Relaxed surfaces of AgHf2Te (P4/nmm)

Miller indices refer to the conventional cell with roughly a = 3.6 Å, c = 13.8 Å. A slab's termination, or an adsorbate's site, needn't be the most stable one. Unless it was free, the lattice is the bulk crystal's, which may come from another functional.

A (001) slab (2 Ag, 4 Hf and 2 Te atoms), relaxed in r2SCAN:
8
Lattice="3.615 0 0 0 3.615 0 0 0 25.659" pbc="T T F"
Te 2.711 2.711 7.489
Hf 0.904 0.904 8.872
Hf 2.711 2.711 10.629
Ag 0.904 0.904 12.094
Ag 2.711 2.711 13.565
Hf 0.904 0.904 15.03
Hf 2.711 2.711 16.787
Te 0.904 0.904 18.17

A (001) slab with H added as an adsorbate (8 Ag, 1 H, 16 Hf and 8 Te atoms), relaxed in r2SCAN with the first 16 atoms held:
33
Lattice="7.2299 0 0 0 7.2299 0 0 0 25.659" pbc="T T F"
Te 2.711 2.711 6.239
Te 6.326 2.711 6.239
Te 2.711 6.326 6.239
Te 6.326 6.326 6.239
Hf 0.904 0.904 7.622
Hf 4.519 0.904 7.622
Hf 0.904 4.519 7.622
Hf 4.519 4.519 7.622
Hf 2.711 2.711 9.379
Hf 6.326 2.711 9.379
Hf 2.711 6.326 9.379
Hf 6.326 6.326 9.379
Ag 0.904 0.904 10.844
Ag 4.519 0.904 10.844
Ag 0.904 4.519 10.844
Ag 4.519 4.519 10.844
Ag 2.711 2.711 12.317
Ag 6.326 2.711 12.315
Ag 2.711 6.326 12.315
Ag 6.326 6.326 12.309
Hf 0.906 0.906 13.774
Hf 4.517 0.906 13.774
Hf 0.906 4.517 13.774
Hf 4.517 4.517 13.774
Hf 6.326 6.326 15.486
Hf 2.711 2.711 15.65
Hf 6.326 2.711 15.552
Hf 2.711 6.326 15.552
Te 0.873 0.873 16.894
Te 4.549 0.873 16.894
Te 0.873 4.549 16.894
Te 4.549 4.549 16.894
H 2.711 2.711 17.507

A (001) slab with H added as an adsorbate (8 Ag, 1 H, 16 Hf and 8 Te atoms), relaxed in r2SCAN with the first 16 atoms held:
33
Lattice="7.2299 0 0 0 7.2299 0 0 0 25.659" pbc="T T F"
Te 2.711 2.711 6.239
Te 6.326 2.711 6.239
Te 2.711 6.326 6.239
Te 6.326 6.326 6.239
Hf 0.904 0.904 7.622
Hf 4.519 0.904 7.622
Hf 0.904 4.519 7.622
Hf 4.519 4.519 7.622
Hf 2.711 2.711 9.379
Hf 6.326 2.711 9.379
Hf 2.711 6.326 9.379
Hf 6.326 6.326 9.379
Ag 0.904 0.904 10.844
Ag 4.519 0.904 10.844
Ag 0.904 4.519 10.844
Ag 4.519 4.519 10.844
Ag 2.714 2.711 12.303
Ag 6.324 2.711 12.303
Ag 2.732 6.326 12.297
Ag 6.306 6.326 12.297
Hf 0.904 0.829 13.746
Hf 0.904 4.594 13.746
Hf 4.519 0.905 13.774
Hf 4.519 4.518 13.774
H 0.904 2.711 14.576
Hf 2.737 2.711 15.545
Hf 6.301 2.711 15.545
Hf 2.711 6.326 15.538
Hf 6.326 6.326 15.538
Te 4.519 0.898 16.946
Te 4.519 4.524 16.946
Te 0.904 0.905 16.952
Te 0.904 4.517 16.952

A (001) slab with Cl added as an adsorbate (8 Ag, 1 Cl, 16 Hf and 8 Te atoms), relaxed in r2SCAN with the first 16 atoms held:
33
Lattice="7.2299 0 0 0 7.2299 0 0 0 25.659" pbc="T T F"
Te 2.711 2.711 6.239
Te 6.326 2.711 6.239
Te 2.711 6.326 6.239
Te 6.326 6.326 6.239
Hf 0.904 0.904 7.622
Hf 4.519 0.904 7.622
Hf 0.904 4.519 7.622
Hf 4.519 4.519 7.622
Hf 2.711 2.711 9.379
Hf 6.326 2.711 9.379
Hf 2.711 6.326 9.379
Hf 6.326 6.326 9.379
Ag 0.904 0.904 10.844
Ag 4.519 0.904 10.844
Ag 0.904 4.519 10.844
Ag 4.519 4.519 10.844
Ag 2.711 2.711 12.301
Ag 6.326 2.711 12.317
Ag 2.711 6.326 12.317
Ag 6.326 6.326 12.325
Hf 0.937 0.937 13.777
Hf 4.486 0.937 13.777
Hf 0.937 4.486 13.777
Hf 4.486 4.486 13.777
Hf 6.326 6.326 15.42
Hf 6.326 2.711 15.546
Hf 2.711 6.326 15.546
Hf 2.711 2.711 15.786
Te 0.837 0.837 16.874
Te 4.585 0.837 16.874
Te 0.837 4.585 16.874
Te 4.585 4.585 16.874
Cl 2.711 2.711 18.609
